Relaxed crystal structures

KNaTeO3 (P-3), relaxed in r2SCAN:
{"group": "P-3", "cell": {"a": 6.032, "c": 6.81}, "sites": [["K", "1a", 0, 0, 0], ["K", "1b", 0, 0, 0.5], ["Na", "2d", "1/3", "2/3", 0.1138], ["Te", "2d", "1/3", "2/3", 0.6455], ["O", "6g", 0.0625, 0.3899, 0.7723]]}

K16Na16GeO3(TeO3)15 (P3), relaxed in r2SCAN:
{"group": "P3", "cell": {"a": 11.999, "c": 13.918}, "sites": [["K", "1a", 0, 0, 0], ["K", "1a", 0, 0, 0.2409], ["K", "1a", 0, 0, 0.4827], ["K", "1a", 0, 0, 0.7443], ["K", "3d", 0.0007, 0.4958, 0.2454], ["K", "3d", 0.0036, 0.5029, 0.9926], ["K", "3d", 0.0081, 0.506, 0.7399], ["K", "3d", 0.0097, 0.5091, 0.493], ["Na", "1b", "1/3", "2/3", 0.3052], ["Na", "1b", "1/3", "2/3", 0.8426], ["Na", "1c", "2/3", "1/3", 0.2044], ["Na", "1c", "2/3", "1/3", 0.6826], ["Na", "3d", 0.1551, 0.8259, 0.6769], ["Na", "3d", 0.1594, 0.3235, 0.1831], ["Na", "3d", 0.3424, 0.1638, 0.7998], ["Na", "3d", 0.3422, 0.1784, 0.3054], ["Ge", "1b", "1/3", "2/3", 0.6063], ["Te", "1b", "1/3", "2/3", 0.0759], ["Te", "1c", "2/3", "1/3", 0.4272], ["Te", "1c", "2/3", "1/3", 0.9178], ["Te", "3d", 0.1592, 0.332, 0.4163], ["Te", "3d", 0.16, 0.8328, 0.9156], ["Te", "3d", 0.3326, 0.1587, 0.5698], ["Te", "3d", 0.3406, 0.1727, 0.0704], ["O", "3d", 0.013, 0.1881, 0.8746], ["O", "3d", 0.0322, 0.6939, 0.3657], ["O", "3d", 0.0339, 0.2053, 0.3374], ["O", "3d", 0.0421, 0.719, 0.8264], ["O", "3d", 0.1581, 0.4686, 0.8681], ["O", "3d", 0.1676, 0.477, 0.3616], ["O", "3d", 0.1855, 0.16, 0.61], ["O", "3d", 0.1937, 0.1562, 0.1284], ["O", "3d", 0.1944, 0.6713, 0.6123], ["O", "3d", 0.1946, 0.6666, 0.1359], ["O", "3d", 0.3281, 0.0345, 0.6524], ["O", "3d", 0.3343, 0.0203, 0.1072], ["O", "3d", 0.4639, 0.2892, 0.1553], ["O", "3d", 0.4637, 0.3058, 0.6288], ["O", "3d", 0.5342, 0.1917, 0.3646], ["O", "3d", 0.5395, 0.1873, 0.8564]]}

K16Na16TiO3(TeO3)15 (P3), relaxed in r2SCAN:
{"group": "P3", "cell": {"a": 11.974, "c": 13.617}, "sites": [["K", "1a", 0, 0, 0], ["K", "1a", 0, 0, 0.2476], ["K", "1a", 0, 0, 0.4976], ["K", "1a", 0, 0, 0.7481], ["K", "3d", 0.0049, 0.4981, 0.0138], ["K", "3d", 0.0073, 0.5162, 0.7509], ["K", "3d", 0.0116, 0.5015, 0.2665], ["K", "3d", 0.4995, 0.0013, 0.502], ["Na", "1b", "1/3", "2/3", 0.2191], ["Na", "1b", "1/3", "2/3", 0.7034], ["Na", "1c", "2/3", "1/3", 0.3141], ["Na", "1c", "2/3", "1/3", 0.8011], ["Na", "3d", 0.1572, 0.8393, 0.822], ["Na", "3d", 0.162, 0.3398, 0.3246], ["Na", "3d", 0.3411, 0.1769, 0.203], ["Na", "3d", 0.3447, 0.1628, 0.6979], ["Ti", "1b", "1/3", "2/3", 0.4569], ["Te", "1b", "1/3", "2/3", 0.926], ["Te", "1c", "2/3", "1/3", 0.0823], ["Te", "1c", "2/3", "1/3", 0.5731], ["Te", "3d", 0.166, 0.335, 0.0854], ["Te", "3d", 0.1694, 0.8275, 0.5747], ["Te", "3d", 0.3308, 0.1703, 0.4334], ["Te", "3d", 0.3385, 0.1665, 0.933], ["O", "3d", 0.0161, 0.8241, 0.1262], ["O", "3d", 0.0341, 0.3451, 0.6343], ["O", "3d", 0.0377, 0.3255, 0.1682], ["O", "3d", 0.0439, 0.8018, 0.6692], ["O", "3d", 0.1626, 0.691, 0.146], ["O", "3d", 0.1878, 0.0291, 0.3782], ["O", "3d", 0.1924, 0.0435, 0.8665], ["O", "3d", 0.196, 0.6891, 0.601], ["O", "3d", 0.1989, 0.5273, 0.8609], ["O", "3d", 0.2, 0.5269, 0.4034], ["O", "3d", 0.3321, 0.3018, 0.36], ["O", "3d", 0.3397, 0.317, 0.8967], ["O", "3d", 0.4638, 0.1694, 0.85], ["O", "3d", 0.4656, 0.1632, 0.3711], ["O", "3d", 0.5328, 0.3398, 0.6373], ["O", "3d", 0.5389, 0.3513, 0.1458]]}

K16Na16ThO3(TeO3)15 (P3), no spin, relaxed in r2SCAN:
{"group": "P3", "cell": {"a": 12.032, "c": 13.774}, "sites": [["K", "1a", 0, 0, 0], ["K", "1a", 0, 0, 0.2406], ["K", "1a", 0, 0, 0.4863], ["K", "1a", 0, 0, 0.7501], ["K", "3d", 0.0021, 0.4946, 0.0131], ["K", "3d", 0.006, 0.5157, 0.7553], ["K", "3d", 0.0116, 0.5036, 0.2677], ["K", "3d", 0.5004, 0.0134, 0.5068], ["Na", "1b", "1/3", "2/3", 0.1839], ["Na", "1b", "1/3", "2/3", 0.7113], ["Na", "1c", "2/3", "1/3", 0.3062], ["Na", "1c", "2/3", "1/3", 0.8075], ["Na", "3d", 0.1585, 0.8411, 0.8232], ["Na", "3d", 0.1533, 0.3282, 0.3247], ["Na", "3d", 0.3431, 0.1685, 0.1999], ["Na", "3d", 0.3425, 0.1609, 0.7031], ["Th", "1b", "1/3", "2/3", 0.469], ["Te", "1b", "1/3", "2/3", 0.9275], ["Te", "1c", "2/3", "1/3", 0.0803], ["Te", "1c", "2/3", "1/3", 0.5811], ["Te", "3d", 0.1685, 0.3339, 0.0827], ["Te", "3d", 0.1667, 0.8327, 0.5816], ["Te", "3d", 0.3326, 0.1705, 0.43], ["Te", "3d", 0.3378, 0.1672, 0.9348], ["O", "3d", 0.015, 0.8204, 0.1294], ["O", "3d", 0.0377, 0.3458, 0.6461], ["O", "3d", 0.0446, 0.3318, 0.165], ["O", "3d", 0.0396, 0.8049, 0.6732], ["O", "3d", 0.159, 0.6853, 0.1353], ["O", "3d", 0.1892, 0.0436, 0.3656], ["O", "3d", 0.1924, 0.0441, 0.8694], ["O", "3d", 0.1879, 0.6906, 0.6076], ["O", "3d", 0.1999, 0.5281, 0.8626], ["O", "3d", 0.1744, 0.5007, 0.4045], ["O", "3d", 0.3342, 0.3152, 0.3818], ["O", "3d", 0.3392, 0.3167, 0.8978], ["O", "3d", 0.4633, 0.1696, 0.8536], ["O", "3d", 0.4644, 0.1737, 0.3572], ["O", "3d", 0.5316, 0.3367, 0.6436], ["O", "3d", 0.5383, 0.3495, 0.1428]]}

K16Na16(TeSeO2)(TeO3)15 (P1), relaxed in r2SCAN:
{"group": "P1", "cell": {"a": 11.937, "b": 11.795, "c": 14.945, "alpha": 90.99, "beta": 90.35, "gamma": 119.15}, "sites": [["K", "1a", 0, 0, 0], ["K", "1a", 0.0172, 0.0332, 0.2361], ["K", "1a", 0, -0.0291, 0.5118], ["K", "1a", 0.0011, 0.0116, 0.7465], ["K", "1a", 0.0021, 0.4988, 0.0014], ["K", "1a", 0.0122, 0.5243, 0.2363], ["K", "1a", 0.0093, 0.4961, 0.4983], ["K", "1a", 0.0181, 0.5177, 0.7505], ["K", "1a", 0.501, 0.0191, 0.011], ["K", "1a", 0.4871, -0.0076, 0.2745], ["K", "1a", 0.484, 0.0055, 0.514], ["K", "1a", 0.4824, -0.0038, 0.7814], ["K", "1a", 0.4961, 0.5199, 0.0068], ["K", "1a", 0.5008, 0.5068, 0.2541], ["K", "1a", 0.5007, 0.5358, 0.505], ["K", "1a", 0.4839, 0.5023, 0.7729], ["Na", "1a", 0.16, 0.3277, 0.0808], ["Na", "1a", 0.348, 0.1994, 0.4194], ["Na", "1a", 0.1475, 0.3131, 0.5967], ["Na", "1a", 0.3516, 0.1948, 0.9351], ["Na", "1a", 0.1589, 0.8287, 0.079], ["Na", "1a", 0.3645, 0.7073, 0.4155], ["Na", "1a", 0.1466, 0.8198, 0.5927], ["Na", "1a", 0.3477, 0.6946, 0.9358], ["Na", "1a", 0.6752, 0.3605, 0.0417], ["Na", "1a", 0.7612, 0.1813, 0.4212], ["Na", "1a", 0.6538, 0.3439, 0.534], ["Na", "1a", 0.8211, 0.1822, 0.9374], ["Na", "1a", 0.6724, 0.8572, 0.0393], ["Na", "1a", 0.8269, 0.653, 0.46], ["Na", "1a", 0.6802, 0.8411, 0.582], ["Na", "1a", 0.8192, 0.6785, 0.9368], ["Te", "1a", 0.184, 0.3694, 0.3229], ["Te", "1a", 0.349, 0.1774, 0.1627], ["Te", "1a", 0.155, 0.3406, 0.8519], ["Te", "1a", 0.3446, 0.1718, 0.6614], ["Te", "1a", 0.1517, 0.8413, 0.3512], ["Te", "1a", 0.3462, 0.6826, 0.1608], ["Te", "1a", 0.1538, 0.845, 0.8514], ["Te", "1a", 0.3463, 0.6721, 0.6582], ["Te", "1a", 0.6714, 0.3614, 0.3212], ["Te", "1a", 0.8197, 0.1755, 0.1633], ["Te", "1a", 0.6698, 0.3489, 0.8283], ["Te", "1a", 0.8112, 0.1798, 0.6635], ["Te", "1a", 0.6929, 0.8502, 0.3515], ["Te", "1a", 0.8237, 0.6811, 0.1611], ["Te", "1a", 0.6676, 0.8475, 0.8254], ["Te", "1a", 0.8189, 0.649, 0.6825], ["Se", "1a", 0.0104, 0.2122, 0.4187], ["O", "1a", 0.4636, 0.2816, 0.0766], ["O", "1a", 0.3288, 0.3809, 0.38], ["O", "1a", 0.1969, 0.1541, 0.1118], ["O", "1a", 0.1892, 0.5245, 0.3577], ["O", "1a", 0.3408, 0.0179, 0.1393], ["O", "1a", 0.0413, 0.2516, 0.943], ["O", "1a", 0.4399, 0.2511, 0.5608], ["O", "1a", 0.3075, 0.3583, 0.8985], ["O", "1a", 0.1833, 0.1413, 0.6256], ["O", "1a", 0.1787, 0.5074, 0.8719], ["O", "1a", 0.3289, 0.0065, 0.6502], ["O", "1a", 0.0482, 0.7646, 0.4497], ["O", "1a", 0.4627, 0.7839, 0.0744], ["O", "1a", 0.3092, 0.8664, 0.3928], ["O", "1a", 0.1942, 0.656, 0.107], ["O", "1a", 0.1748, 1.0087, 0.3619], ["O", "1a", 0.3379, 0.5227, 0.137], ["O", "1a", 0.0396, 0.7527, 0.9412], ["O", "1a", 0.4535, 0.756, 0.5626], ["O", "1a", 0.3059, 0.862, 0.8992], ["O", "1a", 0.1896, 0.6533, 0.6202], ["O", "1a", 0.1766, 1.0109, 0.8723], ["O", "1a", 0.3231, 0.5052, 0.6418], ["O", "1a", 0.5698, 0.2062, 0.3799], ["O", "1a", 0.9839, 0.3144, 0.1528], ["O", "1a", 0.8312, 0.3938, 0.3623], ["O", "1a", 0.7347, 0.2068, 0.0702], ["O", "1a", 0.6466, 0.4748, 0.3955], ["O", "1a", 0.8375, 0.0393, 0.1141], ["O", "1a", 0.5478, 0.2008, 0.8841], ["O", "1a", 0.9715, 0.3221, 0.6464], ["O", "1a", 0.823, 0.3643, 0.8714], ["O", "1a", 0.7172, 0.1924, 0.5681], ["O", "1a", 0.6574, 0.4725, 0.9001], ["O", "1a", 0.8377, 0.042, 0.6308], ["O", "1a", 0.5315, 0.706, 0.3384], ["O", "1a", 0.983, 0.8246, 0.1454], ["O", "1a", 0.755, 0.8041, 0.4513], ["O", "1a", 0.7276, 0.6998, 0.0701], ["O", "1a", 0.6421, 0.965, 0.3972], ["O", "1a", 0.8435, 0.5448, 0.1141], ["O", "1a", 0.5427, 0.7028, 0.8827], ["O", "1a", 0.9517, 0.8054, 0.6442], ["O", "1a", 0.8177, 0.8527, 0.8661], ["O", "1a", 0.6725, 0.6611, 0.656], ["O", "1a", 0.6651, 0.9754, 0.8995], ["O", "1a", 0.8156, 0.5389, 0.5902]]}

K16Na16PbO3(TeO3)15 (P3), relaxed in r2SCAN:
{"group": "P3", "cell": {"a": 11.995, "c": 13.714}, "sites": [["K", "1a", 0, 0, 0], ["K", "1a", 0, 0, 0.2479], ["K", "1a", 0, 0, 0.4987], ["K", "1a", 0, 0, 0.7483], ["K", "3d", 0.0015, 0.506, 0.2354], ["K", "3d", 0.0073, 0.4919, 0.4944], ["K", "3d", 0.0152, 0.5126, 0.9789], ["K", "3d", 0.504, 0.0084, 0.7402], ["Na", "1b", "1/3", "2/3", 0.0705], ["Na", "1b", "1/3", "2/3", 0.539], ["Na", "1c", "2/3", "1/3", 0.4419], ["Na", "1c", "2/3", "1/3", 0.933], ["Na", "3d", 0.1568, 0.3176, 0.4258], ["Na", "3d", 0.1571, 0.8282, 0.9208], ["Na", "3d", 0.341, 0.1797, 0.547], ["Na", "3d", 0.3439, 0.1677, 0.0431], ["Pb", "1b", "1/3", "2/3", 0.7774], ["Te", "1b", "1/3", "2/3", 0.3202], ["Te", "1c", "2/3", "1/3", 0.163], ["Te", "1c", "2/3", "1/3", 0.6675], ["Te", "3d", 0.165, 0.8337, 0.1628], ["Te", "3d", 0.1696, 0.3401, 0.6712], ["Te", "3d", 0.3322, 0.1609, 0.8148], ["Te", "3d", 0.3375, 0.1716, 0.3131], ["O", "3d", 0.0133, 0.1915, 0.1197], ["O", "3d", 0.0331, 0.6884, 0.6118], ["O", "3d", 0.0436, 0.7165, 0.0758], ["O", "3d", 0.0449, 0.2395, 0.5763], ["O", "3d", 0.1591, 0.4719, 0.111], ["O", "3d", 0.1808, 0.6833, 0.8289], ["O", "3d", 0.1868, 0.153, 0.8699], ["O", "3d", 0.1923, 0.1488, 0.3798], ["O", "3d", 0.1925, 0.5032, 0.6387], ["O", "3d", 0.1992, 0.6721, 0.3844], ["O", "3d", 0.3348, 0.03, 0.8853], ["O", "3d", 0.3392, 0.0228, 0.3496], ["O", "3d", 0.4637, 0.2951, 0.3941], ["O", "3d", 0.4647, 0.3015, 0.8793], ["O", "3d", 0.5316, 0.1945, 0.6041], ["O", "3d", 0.5402, 0.1868, 0.1003]]}

K16Na16PbO3(TeO3)15 (P3), no spin, relaxed in r2SCAN:
{"group": "P3", "cell": {"a": 11.994, "c": 13.717}, "sites": [["K", "1a", 0, 0, 0], ["K", "1a", 0, 0, 0.2508], ["K", "1a", 0, 0, 0.5001], ["K", "1a", 0, 0, 0.752], ["K", "3d", 0.0073, 0.492, 0.2465], ["K", "3d", 0.0013, 0.5058, 0.9875], ["K", "3d", 0.0153, 0.5127, 0.7309], ["K", "3d", -0.0084, 0.4955, 0.4923], ["Na", "1b", "1/3", "2/3", 0.2909], ["Na", "1b", "1/3", "2/3", 0.8224], ["Na", "1c", "2/3", "1/3", 0.1941], ["Na", "1c", "2/3", "1/3", 0.6849], ["Na", "3d", 0.1571, 0.8281, 0.6728], ["Na", "3d", 0.1566, 0.3176, 0.1778], ["Na", "3d", 0.3438, 0.1675, 0.7951], ["Na", "3d", 0.341, 0.1796, 0.2991], ["Pb", "1b", "1/3", "2/3", 0.529], ["Te", "1b", "1/3", "2/3", 0.0722], ["Te", "1c", "2/3", "1/3", 0.4195], ["Te", "1c", "2/3", "1/3", 0.9149], ["Te", "3d", 0.1696, 0.3401, 0.4233], ["Te", "3d", 0.1649, 0.8337, 0.9148], ["Te", "3d", 0.3322, 0.1608, 0.5668], ["Te", "3d", 0.3376, 0.1717, 0.0653], ["O", "3d", 0.0132, 0.1913, 0.8719], ["O", "3d", 0.0329, 0.6883, 0.3642], ["O", "3d", 0.0451, 0.2395, 0.3284], ["O", "3d", 0.0436, 0.7167, 0.8277], ["O", "3d", 0.1591, 0.4719, 0.8631], ["O", "3d", 0.1926, 0.5033, 0.3906], ["O", "3d", 0.1867, 0.153, 0.6217], ["O", "3d", 0.1924, 0.1489, 0.132], ["O", "3d", 0.1809, 0.6835, 0.5806], ["O", "3d", 0.1992, 0.6721, 0.1364], ["O", "3d", 0.3349, 0.0302, 0.6377], ["O", "3d", 0.3393, 0.023, 0.1018], ["O", "3d", 0.4638, 0.2953, 0.1462], ["O", "3d", 0.4647, 0.3016, 0.631], ["O", "3d", 0.5316, 0.1946, 0.3561], ["O", "3d", 0.5402, 0.1868, 0.8522]]}

K16Na16(TeSO2)(TeO3)15 (P1), relaxed in r2SCAN:
{"group": "P1", "cell": {"a": 11.927, "b": 11.755, "c": 14.914, "alpha": 91, "beta": 90.09, "gamma": 119.02}, "sites": [["K", "1a", 0, 0, 0], ["K", "1a", 0.0171, 0.0367, 0.2374], ["K", "1a", -0.001, -0.0226, 0.5084], ["K", "1a", 0.0039, 0.0149, 0.7444], ["K", "1a", 0.0022, 0.4994, 0.0013], ["K", "1a", 0.0138, 0.5272, 0.2365], ["K", "1a", 0.0093, 0.4971, 0.4982], ["K", "1a", 0.0203, 0.5199, 0.7487], ["K", "1a", 0.5022, 0.0215, 0.0113], ["K", "1a", 0.4897, -0.0066, 0.2751], ["K", "1a", 0.4897, 0.0091, 0.5133], ["K", "1a", 0.4833, -0.002, 0.7808], ["K", "1a", 0.4983, 0.5231, 0.0077], ["K", "1a", 0.4969, 0.505, 0.2583], ["K", "1a", 0.5033, 0.5369, 0.5068], ["K", "1a", 0.485, 0.5044, 0.7728], ["Na", "1a", 0.1614, 0.329, 0.0809], ["Na", "1a", 0.3502, 0.2005, 0.4214], ["Na", "1a", 0.1515, 0.3164, 0.5903], ["Na", "1a", 0.353, 0.1971, 0.9349], ["Na", "1a", 0.1588, 0.8301, 0.081], ["Na", "1a", 0.3609, 0.7063, 0.4176], ["Na", "1a", 0.1495, 0.8247, 0.5887], ["Na", "1a", 0.348, 0.6962, 0.9365], ["Na", "1a", 0.6759, 0.3624, 0.041], ["Na", "1a", 0.7719, 0.1849, 0.4206], ["Na", "1a", 0.6572, 0.3461, 0.5331], ["Na", "1a", 0.8225, 0.1847, 0.9356], ["Na", "1a", 0.6735, 0.8599, 0.0386], ["Na", "1a", 0.8287, 0.6546, 0.4584], ["Na", "1a", 0.6819, 0.8424, 0.5817], ["Na", "1a", 0.8205, 0.6808, 0.9348], ["Te", "1a", 0.1805, 0.3669, 0.3275], ["Te", "1a", 0.3491, 0.178, 0.1632], ["Te", "1a", 0.157, 0.3431, 0.8521], ["Te", "1a", 0.3454, 0.1742, 0.6609], ["Te", "1a", 0.1555, 0.8459, 0.3495], ["Te", "1a", 0.346, 0.6831, 0.1612], ["Te", "1a", 0.155, 0.8477, 0.852], ["Te", "1a", 0.347, 0.6747, 0.6579], ["Te", "1a", 0.673, 0.3615, 0.3206], ["Te", "1a", 0.8201, 0.1776, 0.1631], ["Te", "1a", 0.6714, 0.3515, 0.827], ["Te", "1a", 0.8151, 0.1822, 0.6625], ["Te", "1a", 0.6926, 0.8493, 0.3498], ["Te", "1a", 0.8218, 0.6815, 0.1614], ["Te", "1a", 0.6689, 0.8499, 0.8243], ["Te", "1a", 0.8223, 0.6526, 0.6814], ["S", "1a", 0.0161, 0.2196, 0.4188], ["O", "1a", 0.464, 0.281, 0.0762], ["O", "1a", 0.325, 0.3806, 0.3863], ["O", "1a", 0.197, 0.1535, 0.1116], ["O", "1a", 0.1856, 0.5231, 0.3602], ["O", "1a", 0.3416, 0.018, 0.1415], ["O", "1a", 0.0421, 0.2547, 0.9433], ["O", "1a", 0.4448, 0.257, 0.5621], ["O", "1a", 0.309, 0.3619, 0.9004], ["O", "1a", 0.1855, 0.1431, 0.6213], ["O", "1a", 0.1797, 0.5102, 0.8707], ["O", "1a", 0.3319, 0.0095, 0.6491], ["O", "1a", 0.0482, 0.7669, 0.4464], ["O", "1a", 0.4642, 0.7845, 0.0752], ["O", "1a", 0.3111, 0.8707, 0.395], ["O", "1a", 0.1954, 0.6564, 0.1053], ["O", "1a", 0.1767, 1.0132, 0.3607], ["O", "1a", 0.3386, 0.5229, 0.1387], ["O", "1a", 0.041, 0.7586, 0.9432], ["O", "1a", 0.4564, 0.7593, 0.5629], ["O", "1a", 0.3071, 0.865, 0.8999], ["O", "1a", 0.1915, 0.6566, 0.6176], ["O", "1a", 0.1786, 1.0149, 0.8704], ["O", "1a", 0.3244, 0.5076, 0.6417], ["O", "1a", 0.5714, 0.2073, 0.3805], ["O", "1a", 0.9851, 0.3155, 0.154], ["O", "1a", 0.8328, 0.3948, 0.3621], ["O", "1a", 0.7374, 0.2099, 0.0689], ["O", "1a", 0.6477, 0.4764, 0.3939], ["O", "1a", 0.8377, 0.0401, 0.1149], ["O", "1a", 0.5499, 0.2031, 0.8834], ["O", "1a", 0.976, 0.3237, 0.6451], ["O", "1a", 0.825, 0.3675, 0.8696], ["O", "1a", 0.7225, 0.1964, 0.5669], ["O", "1a", 0.6583, 0.475, 0.8991], ["O", "1a", 0.84, 0.0431, 0.6291], ["O", "1a", 0.5291, 0.7082, 0.339], ["O", "1a", 0.983, 0.8244, 0.1506], ["O", "1a", 0.7544, 0.8035, 0.45], ["O", "1a", 0.7324, 0.7048, 0.0678], ["O", "1a", 0.6484, 0.9699, 0.395], ["O", "1a", 0.8431, 0.5453, 0.1147], ["O", "1a", 0.5444, 0.7053, 0.8825], ["O", "1a", 0.9533, 0.809, 0.641], ["O", "1a", 0.8195, 0.8553, 0.8638], ["O", "1a", 0.6746, 0.6631, 0.6564], ["O", "1a", 0.6667, 0.978, 0.8989], ["O", "1a", 0.8181, 0.5411, 0.5893]]}

K16Na16SnO3(TeO3)15 (P3), relaxed in r2SCAN:
{"group": "P3", "cell": {"a": 11.93, "c": 13.788}, "sites": [["K", "1a", 0, 0, 0], ["K", "1a", 0, 0, 0.2418], ["K", "1a", 0, 0, 0.493], ["K", "1a", 0, 0, 0.746], ["K", "3d", 0.0011, 0.4964, 0.5056], ["K", "3d", 0.008, 0.5168, 0.2457], ["K", "3d", 0.0169, 0.5038, 0.764], ["K", "3d", 0.502, 0.4942, 0.9998], ["Na", "1b", "1/3", "2/3", 0.2146], ["Na", "1b", "1/3", "2/3", 0.6711], ["Na", "1c", "2/3", "1/3", 0.2964], ["Na", "1c", "2/3", "1/3", 0.8109], ["Na", "3d", 0.1558, 0.8375, 0.3167], ["Na", "3d", 0.1585, 0.3353, 0.8286], ["Na", "3d", 0.3409, 0.1617, 0.192], ["Na", "3d", 0.3446, 0.1787, 0.7002], ["Sn", "1b", "1/3", "2/3", 0.9886], ["Te", "1b", "1/3", "2/3", 0.426], ["Te", "1c", "2/3", "1/3", 0.0731], ["Te", "1c", "2/3", "1/3", 0.5811], ["Te", "3d", 0.1626, 0.3296, 0.583], ["Te", "3d", 0.1731, 0.8239, 0.0675], ["Te", "3d", 0.3323, 0.1725, 0.9276], ["Te", "3d", 0.3377, 0.1646, 0.4264], ["O", "3d", 0.0096, 0.8209, 0.6195], ["O", "3d", 0.0319, 0.346, 0.1229], ["O", "3d", 0.0459, 0.3238, 0.6753], ["O", "3d", 0.0506, 0.7983, 0.1664], ["O", "3d", 0.1582, 0.6864, 0.6311], ["O", "3d", 0.1848, 0.0284, 0.8806], ["O", "3d", 0.1913, 0.043, 0.3598], ["O", "3d", 0.1937, 0.5024, 0.9306], ["O", "3d", 0.198, 0.5276, 0.3613], ["O", "3d", 0.2011, 0.6853, 0.1045], ["O", "3d", 0.3321, 0.299, 0.8489], ["O", "3d", 0.339, 0.3165, 0.3934], ["O", "3d", 0.4644, 0.1598, 0.8654], ["O", "3d", 0.4637, 0.1688, 0.3443], ["O", "3d", 0.5318, 0.3383, 0.1364], ["O", "3d", 0.5418, 0.3568, 0.6435]]}

K16Na16SiO3(TeO3)15 (P3), relaxed in r2SCAN:
{"group": "P3", "cell": {"a": 11.97, "c": 13.979}, "sites": [["K", "1a", 0, 0, 0], ["K", "1a", 0, 0, 0.2399], ["K", "1a", 0, 0, 0.4811], ["K", "1a", 0, 0, 0.743], ["K", "3d", 0.0045, 0.5027, 0.9913], ["K", "3d", 0.01, 0.5066, 0.7391], ["K", "3d", 0.015, 0.5124, 0.4944], ["K", "3d", 0.4958, 0.0006, 0.2454], ["Na", "1b", "1/3", "2/3", 0.303], ["Na", "1b", "1/3", "2/3", 0.8418], ["Na", "1c", "2/3", "1/3", 0.2094], ["Na", "1c", "2/3", "1/3", 0.6819], ["Na", "3d", 0.1563, 0.8238, 0.6752], ["Na", "3d", 0.1599, 0.3241, 0.1823], ["Na", "3d", 0.3427, 0.1636, 0.7995], ["Na", "3d", 0.3444, 0.1792, 0.3084], ["Si", "1b", "1/3", "2/3", 0.6113], ["Te", "1b", "1/3", "2/3", 0.0755], ["Te", "1c", "2/3", "1/3", 0.4307], ["Te", "1c", "2/3", "1/3", 0.9163], ["Te", "3d", 0.1584, 0.3323, 0.4154], ["Te", "3d", 0.159, 0.8326, 0.9142], ["Te", "3d", 0.3325, 0.159, 0.5696], ["Te", "3d", 0.3422, 0.1734, 0.0723], ["O", "3d", 0.0115, 0.1873, 0.8752], ["O", "3d", 0.0321, 0.6939, 0.3667], ["O", "3d", 0.0331, 0.2043, 0.3374], ["O", "3d", 0.0424, 0.7206, 0.8235], ["O", "3d", 0.158, 0.4684, 0.8678], ["O", "3d", 0.1674, 0.4769, 0.359], ["O", "3d", 0.1852, 0.162, 0.6075], ["O", "3d", 0.1935, 0.1564, 0.1274], ["O", "3d", 0.1936, 0.6652, 0.1352], ["O", "3d", 0.2046, 0.672, 0.6152], ["O", "3d", 0.327, 0.0354, 0.6535], ["O", "3d", 0.3332, 0.0184, 0.1058], ["O", "3d", 0.463, 0.285, 0.1607], ["O", "3d", 0.4637, 0.3073, 0.6277], ["O", "3d", 0.5355, 0.1901, 0.3681], ["O", "3d", 0.5402, 0.1864, 0.8551]]}

K16Na16ZrO3(TeO3)15 (P3), relaxed in r2SCAN:
{"group": "P3", "cell": {"a": 11.983, "c": 13.648}, "sites": [["K", "1a", 0, 0, 0], ["K", "1a", 0, 0, 0.2474], ["K", "1a", 0, 0, 0.4973], ["K", "1a", 0, 0, 0.7479], ["K", "3d", 0.0028, 0.4965, 0.0143], ["K", "3d", 0.0074, 0.5166, 0.7525], ["K", "3d", 0.0151, 0.5027, 0.269], ["K", "3d", 0.5028, 0.0073, 0.504], ["Na", "1b", "1/3", "2/3", 0.2015], ["Na", "1b", "1/3", "2/3", 0.7112], ["Na", "1c", "2/3", "1/3", 0.314], ["Na", "1c", "2/3", "1/3", 0.8041], ["Na", "3d", 0.1571, 0.8392, 0.823], ["Na", "3d", 0.1588, 0.3361, 0.3269], ["Na", "3d", 0.3425, 0.1765, 0.2044], ["Na", "3d", 0.3433, 0.1621, 0.6995], ["Zr", "1b", "1/3", "2/3", 0.4717], ["Te", "1b", "1/3", "2/3", 0.9291], ["Te", "1c", "2/3", "1/3", 0.0839], ["Te", "1c", "2/3", "1/3", 0.5771], ["Te", "3d", 0.1655, 0.3334, 0.0852], ["Te", "3d", 0.1712, 0.8277, 0.5751], ["Te", "3d", 0.3312, 0.1708, 0.4336], ["Te", "3d", 0.3376, 0.1659, 0.9339], ["O", "3d", 0.0146, 0.8226, 0.1269], ["O", "3d", 0.0342, 0.3462, 0.6352], ["O", "3d", 0.0404, 0.3262, 0.17], ["O", "3d", 0.0459, 0.7999, 0.6705], ["O", "3d", 0.1616, 0.6891, 0.1412], ["O", "3d", 0.1871, 0.0317, 0.3779], ["O", "3d", 0.1904, 0.5135, 0.4116], ["O", "3d", 0.1923, 0.0441, 0.8662], ["O", "3d", 0.1992, 0.5277, 0.8635], ["O", "3d", 0.1989, 0.6892, 0.6029], ["O", "3d", 0.3328, 0.3038, 0.3627], ["O", "3d", 0.3397, 0.3168, 0.898], ["O", "3d", 0.4637, 0.1689, 0.852], ["O", "3d", 0.4652, 0.1643, 0.3697], ["O", "3d", 0.5322, 0.3385, 0.641], ["O", "3d", 0.5394, 0.3521, 0.1471]]}
